Relaxed point defects in K2PbTeO (P-1)

Each is one defect in a periodic cell, named by the atoms that it adds and removes. Nearby atoms may have rearranged, and its site needn't be the most stable one. Unless it was free, the lattice is the bulk crystal's, which may come from another functional.

N in place of one O atom (K24NO11Pb12Te12, charge -1), loosely relaxed in r2SCAN:
60
Lattice="-5.7245 1.0464 -9.6072 -8.2397 5.4185 7.3935 1.7581 16.1545 -0.7984" pbc="T T T"
K -4.649 5.357 -8.697
Pb -4.693 8.869 -8.403
K -5.21 12.305 -7.806
Te -7.836 4.833 -7.359
K -5.312 17.808 -6.612
Pb -7.97 10.508 -6.383
O -3.948 4.998 -6.199
K -6.806 14.484 -5.766
O -9.911 11.111 -5.424
Pb -3.889 2.972 -5.316
Pb -5.889 5.614 -5.26
K -2.732 6.91 -4.74
O -5.836 3.595 -4.411
Te -6.036 11.294 -4.263
K -8.666 3.845 -3.806
K -2.849 12.442 -3.642
Te -12.033 8.169 -3.433
Te -6.352 16.815 -3.266
Te -1.948 3.815 -3.209
Pb -9.179 7.259 -3.205
Pb -3.357 15.866 -2.986
K -9.213 10.768 -2.923
K -9.937 16.453 -2.626
O -12.698 15.983 -2.425
K -10.425 21.262 -2.371
Te -2.167 9.226 -2.212
K -5.193 3.147 -1.906
O -9.414 5.571 -1.783
K 0.622 11.888 -1.687
K -5.87 8.905 -1.598
N -3.535 14.164 -1.633
O -8.608 8.444 -1.414
K -6.292 13.774 -1.444
O -2.778 17.154 -1.205
K -7.038 19.373 -1.099
Te -10.07 13.367 -0.788
K -1.847 1.316 -0.588
O 0.473 6.638 -0.593
K -2.271 6.166 -0.408
K -2.969 11.891 -0.118
Pb -8.828 6.741 0.004
Pb -3.025 15.349 0.134
Te -5.978 5.827 0.206
Te -10.23 18.776 0.199
Te -0.022 14.472 0.498
K -9.403 10.149 0.594
K -3.516 18.721 0.824
Te -6.204 11.254 1.21
O -6.367 19.033 1.407
K -9.442 15.7 1.726
Pb -6.272 17.015 2.282
Pb -8.33 19.616 2.334
O -2.308 11.501 2.409
K -5.398 8.153 2.727
O -8.246 17.59 3.185
Pb -4.258 12.094 3.323
K -6.923 4.789 3.645
Te -4.417 17.903 4.431
K -6.984 10.341 4.79
Pb -7.54 13.764 5.388

N in place of one O atom (K24NO11Pb12Te12, charge +1), relaxed in r2SCAN:
60
Lattice="-5.7245 1.0464 -9.6072 -8.2397 5.4185 7.3935 1.7581 16.1545 -0.7984" pbc="T T T"
K -4.638 5.336 -8.714
Pb -4.694 8.816 -8.401
K -5.233 12.202 -7.775
Te -7.841 4.779 -7.41
K -5.302 17.896 -6.668
Pb -7.982 10.511 -6.361
O -3.953 4.997 -6.212
K -6.825 14.401 -5.759
O -9.926 11.124 -5.443
Pb -3.887 2.979 -5.34
Pb -5.897 5.617 -5.3
K -2.723 6.895 -4.761
O -5.835 3.604 -4.407
Te -6.055 11.33 -4.246
K -8.646 3.952 -3.853
K -2.844 12.378 -3.68
Te -12.052 8.158 -3.429
Te -1.935 3.787 -3.258
Te -6.344 16.839 -3.312
Pb -9.187 7.301 -3.219
K -9.257 10.769 -2.936
Pb -3.63 15.899 -2.894
K -10.04 16.412 -2.597
O -12.728 15.955 -2.405
K -10.327 21.308 -2.399
Te -2.139 9.199 -2.276
K -5.1 3.305 -1.928
O -9.396 5.594 -1.807
K -5.887 8.876 -1.629
N -3.598 14.177 -1.588
O -8.617 8.465 -1.424
K -6.445 13.638 -1.413
O -2.801 17.066 -1.208
K -7.022 19.459 -1.097
Te -10.056 13.377 -0.825
K -1.755 1.415 -0.639
O 0.47 6.609 -0.597
K -2.265 6.182 -0.408
K -3.064 11.691 -0.12
Pb -8.843 6.774 -0.008
Pb -2.786 15.269 0.102
Te -5.999 5.838 0.225
Te -10.263 18.8 0.178
Te -0.005 14.464 0.499
K -9.408 10.166 0.573
K -3.55 18.779 0.831
Te -6.223 11.267 1.226
O -6.384 19.049 1.423
K -9.418 15.644 1.705
Pb -6.265 17.018 2.261
Pb -8.341 19.608 2.34
O -2.317 11.491 2.374
K -5.434 8.164 2.722
O -8.232 17.568 3.155
Pb -4.278 12.096 3.298
K -6.935 4.827 3.652
Te -4.378 17.859 4.444
K -6.993 10.321 4.783
Pb -7.528 13.725 5.394
K -7.64 17.21 5.686

N in place of one O atom (K24NO11Pb12Te12, charge +3), loosely relaxed in r2SCAN:
60
Lattice="-5.7245 1.0464 -9.6072 -8.2397 5.4185 7.3935 1.7581 16.1545 -0.7984" pbc="T T T"
K -4.644 5.262 -8.723
Pb -4.696 8.819 -8.375
K -4.907 12.266 -7.79
Te -7.828 4.791 -7.412
K -5.346 17.738 -6.675
O -3.932 4.898 -6.225
Pb -7.489 9.827 -6.014
N -9.173 11.824 -5.986
K -7.025 14.444 -5.603
Pb -3.934 2.858 -5.368
Pb -5.869 5.532 -5.315
K -2.706 6.791 -4.707
O -5.872 3.515 -4.47
Te -5.862 11.311 -4.249
K -8.651 3.839 -3.913
Te -11.733 8.372 -3.665
K -2.653 12.542 -3.502
Pb -8.902 7.445 -3.376
Te -2.105 3.596 -3.18
Te -6.311 16.739 -3.208
K -9.218 10.91 -2.963
Pb -3.492 15.787 -2.881
K -9.905 16.527 -2.552
K -10.193 21.424 -2.54
O -12.65 15.928 -2.403
Te -2.028 9.218 -2.231
O -9.227 5.723 -2.063
K -5.315 3.154 -1.94
K -5.734 8.77 -1.712
O -8.425 8.576 -1.524
O -3.787 14.066 -1.475
K -6.469 13.833 -1.252
O -2.969 16.939 -1.061
K -6.936 19.444 -1.107
Te -10.097 13.382 -0.765
O 0.463 6.612 -0.558
K -2.014 1.182 -0.514
K -2.306 6.065 -0.447
Pb -8.748 6.81 -0.184
K -3.073 11.779 -0.054
Te -10.151 18.966 0.146
Te -5.926 5.864 0.168
Pb -3.272 15.257 0.331
K -9.509 10.07 0.522
Te -0.462 14.228 0.615
K -3.554 18.794 0.844
O -6.35 19.09 1.417
Te -6.335 11.344 1.467
K -9.476 15.818 1.681
Pb -6.321 17.082 2.29
Pb -8.291 19.735 2.317
K -5.196 8.133 2.566
O -2.667 11.091 2.676
O -8.261 17.711 3.204
Pb -4.87 12.918 3.297
K -6.881 4.855 3.64
Te -4.378 17.83 4.39
K -7.395 10.275 4.809
Pb -7.479 13.712 5.45
K -7.549 17.307 5.712

N in place of one O atom (K24NO11Pb12Te12, atomic moments summing to 0.7 μB), loosely relaxed in r2SCAN:
60
Lattice="-5.7245 1.0464 -9.6072 -8.2397 5.4185 7.3935 1.7581 16.1545 -0.7984" pbc="T T T"
K -4.643 5.356 -8.697
Pb -4.684 8.853 -8.403
K -5.22 12.266 -7.793
Te -7.839 4.809 -7.374
K -5.303 17.85 -6.64
Pb -7.972 10.511 -6.365
O -3.947 5.001 -6.197
K -6.817 14.456 -5.75
O -9.918 11.115 -5.432
Pb -3.88 2.983 -5.316
Pb -5.889 5.616 -5.263
K -2.722 6.907 -4.745
O -5.831 3.595 -4.399
Te -6.043 11.32 -4.229
K -8.651 3.875 -3.808
K -2.848 12.409 -3.685
Te -12.042 8.171 -3.416
Te -1.94 3.813 -3.236
Pb -9.179 7.269 -3.205
Te -6.275 16.775 -3.224
Pb -3.41 15.921 -3.001
K -9.243 10.755 -2.928
K -9.977 16.444 -2.609
O -12.704 15.978 -2.417
K -10.379 21.278 -2.391
Te -2.165 9.218 -2.234
K -5.139 3.235 -1.901
O -9.408 5.572 -1.785
K -5.878 8.888 -1.612
N -3.56 14.178 -1.61
O -8.611 8.45 -1.413
K -6.398 13.694 -1.435
O -2.78 17.116 -1.21
K -7.025 19.405 -1.096
Te -10.055 13.366 -0.811
K -1.807 1.379 -0.599
O 0.473 6.633 -0.591
K -2.267 6.178 -0.398
K -2.997 11.793 -0.089
Pb -8.836 6.753 0.004
Te -5.985 5.837 0.221
Pb -2.937 15.362 0.181
Te -10.251 18.785 0.196
Te -0.092 14.47 0.438
K -9.397 10.159 0.588
K -3.54 18.756 0.826
Te -6.201 11.271 1.213
O -6.374 19.041 1.415
K -9.406 15.675 1.703
Pb -6.272 17.019 2.278
Pb -8.332 19.619 2.338
O -2.305 11.503 2.411
K -5.414 8.161 2.725
O -8.243 17.588 3.18
Pb -4.264 12.097 3.325
K -6.93 4.802 3.664
Te -4.379 17.877 4.427
K -6.988 10.337 4.793
Pb -7.536 13.753 5.39
K -7.606 17.262 5.695

N in place of one O atom (K24NO11Pb12Te12, charge +2, atomic moments summing to 0.8 μB), loosely relaxed in r2SCAN:
60
Lattice="-5.7245 1.0464 -9.6072 -8.2397 5.4185 7.3935 1.7581 16.1545 -0.7984" pbc="T T T"
K -4.663 5.292 -8.75
Pb -4.662 8.808 -8.438
K -5.131 12.192 -7.817
Te -7.909 4.922 -7.426
K -5.519 17.862 -6.67
N -8.666 11.132 -6.359
O -4.009 5.001 -6.223
Pb -7.058 9.189 -5.858
K -6.742 14.333 -5.611
Pb -4.056 2.951 -5.394
Pb -5.95 5.645 -5.338
K -2.811 6.91 -4.68
O -5.977 3.646 -4.464
Te -5.701 11.115 -4.255
K -8.73 3.921 -3.866
Te -11.764 8.409 -3.685
K -2.696 12.569 -3.444
Pb -8.975 7.444 -3.262
Te -2.171 3.662 -3.23
Te -6.326 16.765 -3.227
K -9.092 10.901 -3.006
Pb -3.469 15.855 -2.895
K -9.95 16.553 -2.607
K -10.329 21.437 -2.5
O -12.665 15.932 -2.407
Te -2.068 9.254 -2.154
K -5.357 3.199 -1.947
O -9.332 5.739 -1.94
K -5.771 8.882 -1.492
O -3.758 14.166 -1.457
O -8.505 8.594 -1.436
K -6.42 13.931 -1.112
O -2.933 17.05 -1.111
K -7.078 19.46 -1.116
Te -10.061 13.384 -0.764
O 0.463 6.608 -0.594
K -2.015 1.29 -0.541
K -2.313 6.116 -0.515
Pb -8.803 6.837 -0.066
K -3.013 11.874 -0.05
Te -5.987 5.873 0.175
Te -10.316 18.956 0.17
Pb -3.209 15.38 0.332
K -9.508 10.141 0.607
Te -0.387 14.332 0.577
K -3.642 18.851 0.837
Te -6.203 11.221 1.375
O -6.452 19.145 1.39
K -9.623 15.861 1.732
Pb -6.404 17.131 2.262
Pb -8.404 19.768 2.299
O -2.387 11.006 2.539
K -4.874 8.085 2.566
O -8.335 17.75 3.207
Pb -4.426 12.057 3.433
K -7.027 4.949 3.604
Te -4.441 17.935 4.356
K -7.425 10.284 4.721
Pb -7.486 13.743 5.387
K -7.566 17.323 5.699
